Relaxed structures from a DFT study of interstitial B at the Σ5 (310)[001] symmetric tilt grain boundary in fluorite CoSi2

They can include metastable forms and reference structures, such as a clean host or a free molecule. Learned potentials proposed many of the starting structures, and made any amorphous part.

A periodic cell (1 B, 58 Co and 116 Si atoms), relaxed in r2SCAN with the first 30 atoms held:
175
Lattice="10.6311 0 0 0 8.4046 0 0 0 24.8159" pbc="T T T"
Co 2.725 0.786 0.029
Si 3.656 7.072 0.006
Co 8.019 0.847 0.064
Si 0.061 6.964 0.959
Si 1.296 2.67 1.147
Si 9.299 2.707 1.142
Si 6.72 2.503 1.173
Si 3.938 2.69 1.153
Co 5.468 6.508 1.215
Co 7.831 4.404 1.833
Si 4.041 0.046 1.969
Si 6.635 0.032 1.978
Si 9.235 0.237 1.963
Si 1.421 0.259 1.953
Co 2.629 4.325 1.968
Co 8.079 4.057 22.852
Si 1.355 8.123 22.975
Si 9.35 8.109 22.986
Si 1.401 2.174 23.518
Si 9.254 2.189 23.509
Co 5.449 6.568 23.541
Si 6.733 2.352 23.583
Si 3.936 2.537 23.591
Co 0.077 6.292 23.7
Co 10.608 3.738 24.37
Si 6.377 4.64 24.621
Co 4.04 4.792 24.641
Si 8.87 5.306 24.746
Si 1.798 5.151 24.792
Si 7.248 7.15 24.793
Co 5.315 1.772 2.717
Co 10.606 1.851 2.8
Si 1.354 5.989 2.812
Si 9.26 5.994 2.772
Si 3.978 5.963 2.871
Si 6.677 6.002 2.999
Si 6.614 3.475 3.649
Si 9.234 3.525 3.61
Co 2.654 7.709 3.629
Si 1.34 3.503 3.655
Si 3.983 3.465 3.66
Co 8.003 7.718 3.665
Co 10.597 5.18 4.436
Si 1.312 0.976 4.484
Si 4 0.97 4.486
Si 6.625 0.966 4.495
Si 9.306 0.997 4.5
Co 5.306 5.138 4.553
Co 2.661 2.634 5.329
Co 7.949 2.652 5.311
Si 1.319 6.847 5.315
Si 3.976 6.848 5.332
Si 9.3 6.856 5.339
Si 6.64 6.859 5.359
Si 1.314 4.336 6.128
Si 9.29 4.334 6.147
Co 5.312 0.127 6.184
Co 10.617 0.128 6.158
Si 3.973 4.301 6.196
Si 6.647 4.319 6.21
Si 1.325 1.798 6.996
Si 3.975 1.794 7.032
Si 6.647 1.805 7.048
Si 9.275 1.81 7.02
Co 2.647 5.993 7.014
Co 7.974 6.022 7.015
Co 0.006 3.496 7.817
Si 1.315 7.677 7.796
Si 3.996 7.655 7.844
Si 9.279 7.717 7.842
Co 5.315 3.491 7.893
Si 6.622 7.673 7.884
Co 2.618 0.906 8.708
Si 3.937 5.129 8.699
Si 6.694 5.141 8.685
Si 1.309 5.181 8.671
Si 9.336 5.203 8.651
Co 7.956 0.95 8.764
Si 1.309 2.639 9.475
Si 9.333 2.632 9.502
Si 3.917 2.65 9.46
Co 10.628 6.969 9.537
Si 6.659 2.715 9.621
Co 5.308 6.758 9.613
Si 3.994 0.07 10.288
Si 6.605 0.064 10.371
Si 1.281 0.199 10.421
Co 8.135 4.346 10.353
Si 9.269 0.224 10.525
Co 2.574 4.264 10.452
Co 5.186 1.826 11.13
Si 1.373 6.119 11.067
Si 9.213 6.193 11.103
Si 6.679 5.857 11.182
Si 3.896 6.014 11.161
Co 10.629 2.006 11.335
Co 10.627 4.63 11.982
Si 8.825 3.226 12.323
Co 6.583 3.606 12.256
Si 4.236 3.743 12.255
B 1.492 0.927 12.382
Si 3.52 1.148 12.405
Si 6.986 1.321 12.402
Si 1.767 3.151 12.393
Co 2.582 7.52 12.408
Co 7.899 7.605 12.429
Si 10.457 1.523 13.464
Si 1.312 5.711 13.54
Si 9.327 5.751 13.547
Co 5.187 1.86 13.637
Si 6.69 5.711 13.56
Si 3.901 5.902 13.575
Co 2.761 4.035 14.263
Si 1.418 8.208 14.324
Co 8.019 4.086 14.375
Si 9.185 8.163 14.362
Si 4.024 8.361 14.443
Si 6.601 8.36 14.386
Co 5.316 6.628 15.127
Si 1.349 2.464 15.236
Co 0.035 6.614 15.179
Si 6.635 2.465 15.287
Si 3.953 2.434 15.405
Si 9.231 2.479 15.351
Co 2.609 0.705 16.043
Si 1.379 4.924 16.038
Co 7.97 0.718 16.052
Si 4.004 4.941 16.071
Si 6.648 4.944 16.076
Si 9.299 4.95 16.073
Co 0.023 3.271 16.899
Si 1.324 7.424 16.926
Si 6.622 7.447 16.9
Si 3.998 7.452 16.915
Si 9.319 7.452 16.894
Co 5.316 3.279 16.977
Si 1.324 1.558 17.749
Co 2.68 5.768 17.741
Co 7.963 5.793 17.743
Si 3.98 1.548 17.767
Si 6.643 1.564 17.755
Si 9.309 1.566 17.755
Si 1.353 4.082 18.579
Si 3.981 4.091 18.634
Si 6.657 4.11 18.617
Si 9.285 4.079 18.562
Co 0.004 8.282 18.585
Co 5.316 8.28 18.603
Co 2.657 2.379 19.432
Co 7.969 2.4 19.438
Si 1.344 6.595 19.436
Si 9.305 6.601 19.427
Si 3.991 6.599 19.471
Si 6.656 6.61 19.468
Si 9.295 0.713 20.236
Co 10.616 4.891 20.232
Si 1.358 0.681 20.254
Si 4.007 0.726 20.304
Si 6.637 0.727 20.284
Co 5.315 4.909 20.334
Si 1.277 3.167 21.069
Si 9.331 3.184 21.091
Si 3.928 3.253 21.112
Si 6.689 3.255 21.123
Co 2.675 7.449 21.177
Co 8.024 7.476 21.162
Si 6.735 5.717 21.902
Si 9.326 5.735 21.921
Si 1.326 5.753 21.857
Co -0.001 1.371 21.963
Co 5.315 1.631 22.037
Si 3.958 5.668 22.058
Co 2.457 4.042 22.779
Si 4.029 8.322 22.788
Si 6.655 8.323 22.756

A periodic cell (1 B, 58 Co and 116 Si atoms), relaxed in r2SCAN with the first 30 atoms held:
175
Lattice="10.6311 0 0 0 8.4046 0 0 0 24.8159" pbc="T T T"
Co 2.725 0.786 0.029
Si 3.656 7.072 0.006
Co 8.019 0.847 0.064
Si 0.061 6.964 0.959
Si 1.296 2.67 1.147
Si 9.299 2.707 1.142
Si 6.72 2.503 1.173
Si 3.938 2.69 1.153
Co 5.468 6.508 1.215
Co 7.831 4.404 1.833
Si 4.041 0.046 1.969
Si 6.635 0.032 1.978
Si 9.235 0.237 1.963
Si 1.421 0.259 1.953
Co 2.629 4.325 1.968
Co 8.079 4.057 22.852
Si 1.355 8.123 22.975
Si 9.35 8.109 22.986
Si 1.401 2.174 23.518
Si 9.254 2.189 23.509
Co 5.449 6.568 23.541
Si 6.733 2.352 23.583
Si 3.936 2.537 23.591
Co 0.077 6.292 23.7
Co 10.608 3.738 24.37
Si 6.377 4.64 24.621
Co 4.04 4.792 24.641
Si 8.87 5.306 24.746
Si 1.798 5.151 24.792
Si 7.248 7.15 24.793
Co 5.315 1.773 2.717
Co 10.606 1.851 2.801
Si 1.353 5.989 2.812
Si 9.259 5.995 2.775
Si 3.977 5.964 2.87
Si 6.675 6.001 3.001
Si 6.613 3.477 3.647
Si 9.233 3.525 3.609
Co 2.654 7.708 3.629
Si 1.339 3.503 3.657
Si 3.982 3.465 3.664
Co 8.001 7.718 3.667
Co 10.597 5.18 4.438
Si 1.313 0.977 4.484
Si 3.996 0.971 4.486
Si 6.62 0.964 4.498
Si 9.306 0.994 4.499
Co 5.302 5.138 4.554
Co 2.659 2.632 5.331
Co 7.947 2.653 5.309
Si 1.319 6.848 5.315
Si 3.971 6.846 5.335
Si 9.298 6.854 5.342
Si 6.637 6.859 5.363
Si 1.317 4.338 6.134
Si 9.292 4.331 6.146
Co 5.299 0.128 6.186
Co 10.625 0.128 6.157
Si 3.964 4.305 6.199
Si 6.641 4.317 6.208
Si 1.326 1.798 7.011
Si 3.963 1.796 7.047
Si 6.635 1.806 7.037
Si 9.275 1.804 7.006
Co 2.642 6.005 7.017
Co 7.969 6.01 7.023
Co 0.008 3.495 7.818
Si 1.317 7.688 7.822
Si 9.28 7.707 7.817
Co 5.308 3.495 7.894
Si 3.984 7.669 7.862
Si 6.607 7.663 7.878
Co 2.609 0.923 8.739
Co 7.944 0.935 8.736
Si 3.931 5.139 8.697
Si 6.69 5.135 8.698
Si 1.303 5.185 8.676
Si 9.332 5.192 8.661
Si 9.304 2.63 9.436
Si 1.277 2.633 9.537
Si 3.92 2.661 9.48
Co 10.624 6.972 9.533
Si 6.642 2.692 9.603
Co 5.298 6.766 9.618
Si 3.965 0.074 10.343
Si 6.579 0.082 10.351
Si 9.281 0.176 10.423
Co 2.572 4.298 10.435
Co 8.126 4.294 10.374
Si 1.296 0.211 10.528
Co 5.194 1.834 11.149
Si 1.332 6.117 11.103
Si 9.243 6.117 11.077
Si 6.68 5.852 11.171
Si 3.883 6.024 11.164
Co 10.512 1.99 11.325
Co 10.596 4.586 12.065
Si 4.204 3.748 12.24
Si 1.77 3.057 12.286
Co 6.513 3.682 12.273
B 9.054 0.92 12.388
Si 3.385 1.22 12.388
Si 6.988 1.355 12.42
Si 8.724 3.167 12.375
Co 2.597 7.517 12.442
Co 7.934 7.575 12.372
Si 0.079 1.519 13.47
Co 5.187 1.821 13.631
Si 1.301 5.728 13.557
Si 6.684 5.73 13.559
Si 9.308 5.783 13.561
Si 3.892 5.892 13.583
Co 2.722 4.037 14.264
Si 9.168 8.206 14.314
Co 8.025 4.106 14.365
Si 1.422 8.188 14.368
Si 3.984 8.366 14.399
Si 6.561 8.364 14.4
Co 5.308 6.631 15.125
Co 10.621 6.639 15.189
Si 1.414 2.475 15.32
Si 6.654 2.476 15.261
Si 9.292 2.467 15.271
Si 3.976 2.435 15.386
Co 7.988 0.722 16.012
Si 1.36 4.946 16.043
Co 2.64 0.711 16.084
Si 4.002 4.939 16.056
Si 9.297 4.946 16.072
Si 6.657 4.954 16.072
Co 0.03 3.275 16.901
Si 1.316 7.443 16.91
Si 4.016 7.452 16.914
Si 6.634 7.458 16.892
Si 9.305 7.452 16.919
Co 5.332 3.287 16.959
Si 6.658 1.565 17.734
Si 9.309 1.572 17.728
Co 2.68 5.779 17.725
Si 1.33 1.563 17.771
Si 4.002 1.561 17.772
Co 7.961 5.79 17.752
Si 1.361 4.087 18.58
Si 3.987 4.097 18.62
Si 6.656 4.109 18.617
Si 9.286 4.081 18.561
Co 0.007 8.289 18.586
Co 5.332 8.285 18.603
Co 2.669 2.388 19.437
Co 7.974 2.399 19.427
Si 1.347 6.599 19.43
Si 9.308 6.604 19.427
Si 3.995 6.606 19.463
Si 6.658 6.611 19.47
Si 9.297 0.715 20.23
Co 10.621 4.893 20.229
Si 1.365 0.686 20.256
Si 4.014 0.726 20.301
Si 6.644 0.732 20.284
Co 5.313 4.911 20.331
Si 1.28 3.169 21.07
Si 9.332 3.186 21.086
Si 3.933 3.259 21.116
Si 6.691 3.254 21.117
Co 2.677 7.451 21.174
Co 8.028 7.478 21.161
Si 6.736 5.719 21.899
Si 9.328 5.733 21.919
Si 1.327 5.756 21.856
Co 0 1.372 21.962
Co 5.317 1.632 22.037
Si 3.958 5.67 22.058
Co 2.457 4.044 22.78
Si 4.031 8.322 22.785
Si 6.656 8.323 22.755

A periodic cell (1 B, 58 Co and 116 Si atoms), relaxed in r2SCAN with the first 30 atoms held:
175
Lattice="10.6311 0 0 0 8.4046 0 0 0 24.8159" pbc="T T T"
Co 2.725 0.786 0.029
Si 3.656 7.072 0.006
Co 8.019 0.847 0.064
Si 0.061 6.964 0.959
Si 1.296 2.67 1.147
Si 9.299 2.707 1.142
Si 6.72 2.503 1.173
Si 3.938 2.69 1.153
Co 5.468 6.508 1.215
Co 7.831 4.404 1.833
Si 4.041 0.046 1.969
Si 6.635 0.032 1.978
Si 9.235 0.237 1.963
Si 1.421 0.259 1.953
Co 2.629 4.325 1.968
Co 8.079 4.057 22.852
Si 1.355 8.123 22.975
Si 9.35 8.109 22.986
Si 1.401 2.174 23.518
Si 9.254 2.189 23.509
Co 5.449 6.568 23.541
Si 6.733 2.352 23.583
Si 3.936 2.537 23.591
Co 0.077 6.292 23.7
Co 10.608 3.738 24.37
Si 6.377 4.64 24.621
Co 4.04 4.792 24.641
Si 8.87 5.306 24.746
Si 1.798 5.151 24.792
Si 7.248 7.15 24.793
Co 5.313 1.774 2.713
Co 10.605 1.849 2.803
Si 1.353 5.99 2.808
Si 9.258 5.997 2.771
Si 3.974 5.966 2.869
Si 6.679 6.004 3
Si 6.61 3.478 3.646
Si 9.234 3.526 3.607
Co 2.65 7.713 3.623
Si 1.333 3.507 3.651
Si 3.981 3.469 3.661
Co 8.004 7.716 3.669
Co 10.593 5.188 4.43
Si 1.302 0.972 4.494
Si 3.987 0.98 4.476
Si 6.631 0.973 4.48
Si 9.316 0.987 4.512
Co 5.303 5.142 4.55
Co 2.649 2.64 5.33
Co 7.95 2.655 5.308
Si 1.309 6.859 5.305
Si 3.976 6.859 5.323
Si 6.646 6.858 5.37
Si 9.295 6.859 5.354
Si 1.306 4.345 6.127
Si 9.278 4.344 6.126
Co 5.312 0.147 6.157
Co 10.622 0.116 6.194
Si 3.95 4.323 6.189
Si 6.646 4.33 6.204
Si 1.312 1.809 7.002
Si 3.973 1.808 7.026
Si 6.642 1.81 7.03
Si 9.275 1.801 7.01
Co 2.626 6.029 6.998
Co 7.982 6.014 7.047
Co 10.596 3.508 7.8
Si 3.984 7.685 7.811
Si 6.632 7.7 7.849
Co 5.298 3.515 7.875
Si 1.294 7.691 7.88
Si 9.309 7.697 7.897
Si 1.276 5.203 8.618
Co 2.63 0.935 8.72
Co 7.977 0.945 8.748
Si 6.67 5.147 8.706
Si 3.924 5.171 8.68
Si 9.292 5.169 8.7
Si 1.303 2.653 9.438
Si 3.928 2.685 9.475
Si 6.658 2.667 9.493
Si 9.303 2.656 9.484
Co 5.311 6.841 9.535
Co 10.614 6.869 9.657
Si 4.027 0.096 10.269
Si 6.653 0.116 10.415
Co 2.481 4.349 10.367
Si 1.319 0.258 10.478
Si 9.295 0.277 10.529
Co 8.03 4.284 10.47
Si 6.644 6.04 11.133
Si 1.563 6.267 11.117
Si 9.067 6.274 11.123
Co 5.289 1.869 11.156
Co 0.037 2.051 11.247
Si 4.048 5.916 11.162
Co 10.626 4.838 11.768
Si 3.781 3.416 12.008
Si 7.006 2.9 12.306
B 6.627 0.861 12.396
Si 3.575 1.07 12.407
Co 5.583 4.575 12.415
Co 7.82 7.66 12.431
Si 1.528 3.296 12.469
Si 9.239 3.3 12.549
Co 2.773 7.464 12.553
Si 0.006 1.343 13.327
Si 1.351 5.723 13.522
Si 9.322 5.75 13.513
Co 5.318 1.857 13.621
Si 4.048 5.822 13.664
Si 6.75 5.971 13.678
Co 2.755 4.026 14.286
Co 7.892 4.062 14.285
Si 6.627 0.028 14.354
Si 1.458 8.147 14.385
Si 9.19 8.175 14.353
Si 4.046 8.335 14.472
Si 1.385 2.392 15.188
Si 9.278 2.422 15.186
Co 0.003 6.547 15.165
Co 5.369 6.706 15.264
Si 3.982 2.407 15.38
Si 6.663 2.443 15.358
Co 8.004 0.724 16.044
Si 1.391 4.899 16.027
Si 9.268 4.904 16.04
Co 2.646 0.688 16.083
Si 4.025 4.946 16.086
Si 6.646 4.944 16.106
Co 0.014 3.225 16.801
Si 1.315 7.406 16.895
Si 9.329 7.427 16.89
Co 5.325 3.266 16.984
Si 4.005 7.445 16.977
Si 6.677 7.471 16.973
Si 1.328 1.551 17.744
Si 9.321 1.556 17.739
Co 2.67 5.752 17.737
Si 3.997 1.547 17.782
Si 6.662 1.555 17.773
Co 7.992 5.76 17.75
Si 9.318 4.048 18.534
Si 1.332 4.055 18.542
Si 3.98 4.085 18.636
Si 6.664 4.098 18.629
Co 0.015 8.272 18.569
Co 5.333 8.285 18.646
Co 2.651 2.378 19.432
Co 7.992 2.393 19.436
Si 1.348 6.585 19.431
Si 9.318 6.594 19.426
Si 3.99 6.591 19.475
Si 6.672 6.597 19.472
Si 9.314 0.7 20.229
Co 10.623 4.875 20.218
Si 1.355 0.672 20.252
Si 4.002 0.729 20.314
Si 6.655 0.732 20.304
Co 5.317 4.902 20.335
Si 1.278 3.161 21.069
Si 6.697 3.25 21.12
Si 9.338 3.18 21.094
Si 3.927 3.251 21.112
Co 2.673 7.445 21.179
Co 8.034 7.471 21.163
Si 1.323 5.747 21.851
Si 6.738 5.714 21.902
Si 9.336 5.726 21.913
Co 0.001 1.369 21.963
Co 5.316 1.632 22.041
Si 3.958 5.664 22.059
Co 2.457 4.041 22.777
Si 4.03 8.321 22.788
Si 6.659 8.32 22.756

A periodic cell (58 Co and 116 Si atoms), relaxed in r2SCAN with the first 30 atoms held:
174
Lattice="10.6311 0 0 0 8.4046 0 0 0 24.8159" pbc="T T T"
Co 2.725 0.786 0.029
Si 3.656 7.072 0.006
Co 8.019 0.847 0.064
Si 0.061 6.964 0.959
Si 1.296 2.67 1.147
Si 9.299 2.707 1.142
Si 6.72 2.503 1.173
Si 3.938 2.69 1.153
Co 5.468 6.508 1.215
Co 7.831 4.404 1.833
Si 4.041 0.046 1.969
Si 6.635 0.032 1.978
Si 9.235 0.237 1.963
Si 1.421 0.259 1.953
Co 2.629 4.325 1.968
Co 8.079 4.057 22.852
Si 1.355 8.123 22.975
Si 9.35 8.109 22.986
Si 1.401 2.174 23.518
Si 9.254 2.189 23.509
Co 5.449 6.568 23.541
Si 6.733 2.352 23.583
Si 3.936 2.537 23.591
Co 0.077 6.292 23.7
Co 10.608 3.738 24.37
Si 6.377 4.64 24.621
Co 4.04 4.792 24.641
Si 8.87 5.306 24.746
Si 1.798 5.151 24.792
Si 7.248 7.15 24.793
Co 5.314 1.775 2.715
Co 10.605 1.85 2.803
Si 1.356 5.993 2.811
Si 9.257 5.999 2.772
Si 3.975 5.968 2.872
Si 6.679 6.006 3.002
Si 6.612 3.482 3.649
Si 9.236 3.528 3.609
Co 2.651 7.716 3.627
Si 1.334 3.509 3.655
Si 3.982 3.473 3.663
Co 8.006 7.719 3.671
Co 10.593 5.192 4.432
Si 1.304 0.977 4.496
Si 3.991 0.983 4.482
Si 6.634 0.977 4.483
Si 9.315 0.995 4.514
Co 5.306 5.147 4.556
Co 2.651 2.646 5.332
Co 7.952 2.662 5.313
Si 1.311 6.862 5.312
Si 3.98 6.866 5.328
Si 6.65 6.864 5.376
Si 9.296 6.862 5.361
Si 1.305 4.351 6.132
Si 9.279 4.351 6.132
Co 10.621 0.123 6.196
Co 5.321 0.154 6.163
Si 3.954 4.326 6.194
Si 6.649 4.337 6.213
Si 1.308 1.819 7.002
Si 3.978 1.818 7.029
Si 6.644 1.82 7.04
Si 9.278 1.81 7.018
Co 2.632 6.031 7.004
Co 7.984 6.022 7.054
Co 10.595 3.518 7.811
Si 3.986 7.695 7.81
Co 5.301 3.526 7.886
Si 1.298 7.697 7.877
Si 6.646 7.721 7.878
Si 9.307 7.71 7.906
Si 1.285 5.204 8.631
Co 2.628 0.944 8.713
Si 3.931 5.185 8.69
Si 6.67 5.166 8.716
Si 9.286 5.173 8.713
Co 7.985 0.966 8.76
Si 1.304 2.658 9.442
Si 3.908 2.709 9.472
Si 6.66 2.674 9.515
Si 9.305 2.674 9.504
Co 5.315 6.865 9.537
Co 10.624 6.874 9.647
Si 4.06 0.139 10.242
Co 2.492 4.341 10.386
Si 6.665 0.193 10.505
Si 1.324 0.257 10.477
Co 8.011 4.295 10.492
Si 9.287 0.279 10.569
Co 5.239 1.943 11.142
Si 6.658 6.109 11.141
Si 1.559 6.259 11.117
Si 9.09 6.272 11.109
Si 4.053 5.921 11.156
Co 0.05 2.055 11.258
Co 10.613 4.815 11.749
Si 3.773 3.448 12.127
Si 6.949 2.744 12.348
Co 5.648 4.551 12.345
Si 3.623 1.023 12.397
Co 7.906 7.614 12.429
Si 1.505 3.311 12.489
Si 9.183 3.28 12.493
Co 2.775 7.439 12.562
Si 10.629 1.343 13.335
Si 1.327 5.722 13.521
Si 9.319 5.733 13.506
Co 5.287 1.826 13.643
Si 4.066 5.773 13.651
Si 6.75 5.967 13.652
Si 6.617 0.026 14.309
Co 2.707 4.028 14.299
Co 7.892 4.029 14.258
Si 9.172 8.164 14.338
Si 1.452 8.138 14.379
Si 4.057 8.317 14.469
Si 1.369 2.387 15.203
Si 9.274 2.41 15.187
Co 10.619 6.542 15.168
Si 6.659 2.412 15.34
Co 5.366 6.675 15.259
Si 3.972 2.414 15.365
Co 8.003 0.713 16.049
Si 1.374 4.896 16.034
Si 9.259 4.891 16.027
Co 2.641 0.683 16.075
Si 4.013 4.934 16.078
Si 6.648 4.922 16.087
Co 0 3.22 16.812
Si 1.311 7.401 16.887
Si 9.322 7.418 16.889
Si 6.672 7.464 16.946
Co 5.321 3.258 16.971
Si 4.004 7.437 16.964
Si 1.325 1.546 17.743
Si 9.317 1.547 17.74
Co 2.666 5.748 17.736
Co 7.984 5.75 17.739
Si 3.992 1.543 17.77
Si 6.655 1.549 17.767
Si 1.33 4.048 18.54
Si 9.308 4.045 18.538
Si 3.982 4.078 18.628
Si 6.657 4.09 18.62
Co 0.014 8.265 18.567
Co 5.331 8.277 18.635
Co 2.652 2.372 19.427
Co 7.986 2.386 19.434
Si 1.345 6.581 19.431
Si 9.313 6.587 19.418
Si 3.989 6.586 19.472
Si 6.67 6.591 19.464
Si 1.354 0.669 20.25
Si 9.313 0.696 20.226
Co 10.62 4.872 20.216
Si 4.004 0.723 20.308
Si 6.649 0.726 20.299
Co 5.317 4.897 20.331
Si 1.279 3.158 21.066
Si 3.925 3.247 21.109
Si 6.696 3.246 21.118
Si 9.334 3.176 21.091
Co 2.672 7.442 21.178
Co 8.032 7.467 21.157
Si 1.321 5.745 21.85
Si 6.735 5.712 21.899
Si 9.335 5.725 21.912
Co 0 1.368 21.962
Co 5.315 1.629 22.039
Si 3.959 5.663 22.055
Co 2.458 4.04 22.775
Si 4.029 8.319 22.786
Si 6.659 8.318 22.753

A periodic cell (1 B, 58 Co and 116 Si atoms), relaxed in r2SCAN with the first 30 atoms held:
175
Lattice="10.6311 0 0 0 8.4046 0 0 0 24.8159" pbc="T T T"
Co 2.725 0.786 0.029
Si 3.656 7.072 0.006
Co 8.019 0.847 0.064
Si 0.061 6.964 0.959
Si 1.296 2.67 1.147
Si 9.299 2.707 1.142
Si 6.72 2.503 1.173
Si 3.938 2.69 1.153
Co 5.468 6.508 1.215
Co 7.831 4.404 1.833
Si 4.041 0.046 1.969
Si 6.635 0.032 1.978
Si 9.235 0.237 1.963
Si 1.421 0.259 1.953
Co 2.629 4.325 1.968
Co 8.079 4.057 22.852
Si 1.355 8.123 22.975
Si 9.35 8.109 22.986
Si 1.401 2.174 23.518
Si 9.254 2.189 23.509
Co 5.449 6.568 23.541
Si 6.733 2.352 23.583
Si 3.936 2.537 23.591
Co 0.077 6.292 23.7
Co 10.608 3.738 24.37
Si 6.377 4.64 24.621
Co 4.04 4.792 24.641
Si 8.87 5.306 24.746
Si 1.798 5.151 24.792
Si 7.248 7.15 24.793
Co 5.316 1.773 2.716
Co 10.608 1.851 2.799
Si 1.359 5.994 2.808
Si 9.259 5.998 2.766
Si 3.978 5.965 2.868
Si 6.682 6.006 2.998
Si 6.619 3.478 3.646
Si 9.24 3.53 3.605
Co 2.658 7.713 3.626
Si 1.34 3.507 3.653
Si 3.988 3.47 3.658
Co 8.008 7.719 3.666
Co 10.598 5.192 4.426
Si 1.316 0.979 4.481
Si 4.005 0.973 4.484
Si 6.63 0.97 4.493
Si 9.311 0.999 4.497
Co 5.311 5.144 4.548
Co 2.664 2.641 5.328
Co 7.959 2.657 5.303
Si 1.32 6.859 5.311
Si 3.985 6.856 5.323
Si 9.303 6.86 5.349
Si 6.653 6.861 5.363
Si 9.294 4.349 6.14
Si 1.325 4.355 6.113
Co 5.322 0.128 6.183
Co 10.62 0.135 6.162
Si 3.978 4.309 6.189
Si 6.67 4.336 6.194
Si 1.32 1.806 6.976
Si 3.984 1.793 7.019
Si 6.666 1.798 7.037
Si 9.283 1.82 7.012
Co 2.655 6.017 7.002
Co 7.983 6.03 7.037
Co 0.014 3.526 7.796
Si 1.312 7.69 7.822
Si 4.001 7.673 7.849
Co 5.354 3.49 7.854
Si 6.634 7.688 7.888
Si 9.295 7.729 7.862
Si 1.322 5.222 8.646
Co 2.612 0.914 8.708
Si 6.691 5.148 8.7
Si 3.994 5.158 8.651
Si 9.339 5.212 8.685
Co 7.966 0.966 8.774
Si 1.322 2.623 9.417
Si 3.972 2.629 9.403
Si 9.299 2.675 9.44
Si 6.631 2.712 9.636
Co 5.315 6.797 9.625
Co 0.008 6.982 9.571
Si 3.954 0.069 10.317
Si 6.6 0.096 10.373
Co 2.732 4.264 10.365
Co 8.11 4.34 10.392
Si 1.289 0.231 10.539
Si 9.311 0.263 10.537
B 1.06 3.825 11.115
Si 1.274 5.966 11.124
Si 9.204 6.2 11.124
Co 5.124 1.836 11.158
Si 6.668 5.88 11.193
Si 3.892 6.02 11.165
Co 10.595 2.168 11.312
Co 10.332 4.601 12.218
Si 8.697 3.079 12.335
Co 6.518 3.608 12.277
Si 4.23 3.769 12.309
Si 3.381 1.109 12.4
Si 6.929 1.31 12.416
Co 2.531 7.431 12.437
Co 7.887 7.638 12.44
Si 1.818 2.825 12.703
Si 10.518 1.38 13.358
Co 5.151 1.826 13.642
Si 1.254 5.714 13.606
Si 6.638 5.695 13.566
Si 3.866 5.894 13.596
Si 9.19 5.93 13.63
Co 2.739 4.062 14.328
Co 8.056 4.1 14.336
Si 1.375 8.153 14.363
Si 9.149 8.207 14.421
Si 3.972 8.345 14.422
Si 6.553 8.369 14.404
Co 5.298 6.62 15.138
Si 1.353 2.411 15.23
Si 9.255 2.41 15.241
Si 6.639 2.474 15.257
Co 10.605 6.608 15.268
Si 3.941 2.42 15.414
Co 2.603 0.684 16.069
Co 7.933 0.719 16.071
Si 1.352 4.913 16.071
Si 3.993 4.94 16.094
Si 6.648 4.933 16.065
Si 9.28 4.912 16.09
Co 0.01 3.216 16.858
Si 1.31 7.417 16.945
Si 3.991 7.436 16.927
Si 6.606 7.435 16.913
Si 9.275 7.447 16.948
Co 5.321 3.276 16.963
Si 9.287 1.555 17.748
Si 1.317 1.538 17.771
Si 3.979 1.544 17.77
Si 6.625 1.562 17.766
Co 2.667 5.758 17.759
Co 7.943 5.763 17.755
Si 1.333 4.056 18.563
Si 3.979 4.08 18.635
Si 6.641 4.093 18.629
Si 9.284 4.052 18.551
Co 5.305 8.271 18.616
Co 10.619 8.277 18.603
Co 2.653 2.373 19.435
Co 7.961 2.391 19.444
Si 1.333 6.589 19.445
Si 9.29 6.586 19.432
Si 3.983 6.588 19.479
Si 6.646 6.599 19.475
Si 9.286 0.709 20.244
Co 10.609 4.876 20.221
Si 1.355 0.674 20.261
Si 3.999 0.722 20.313
Si 6.63 0.719 20.289
Co 5.306 4.9 20.342
Si 1.274 3.164 21.07
Si 3.92 3.248 21.115
Si 9.326 3.178 21.092
Si 6.685 3.25 21.127
Co 2.669 7.443 21.184
Co 8.02 7.47 21.166
Si 1.315 5.744 21.853
Si 6.732 5.711 21.904
Si 9.328 5.729 21.92
Co 10.629 1.369 21.965
Co 5.312 1.629 22.04
Si 3.952 5.663 22.065
Co 2.453 4.04 22.781
Si 4.029 8.32 22.789
Si 6.654 8.323 22.759
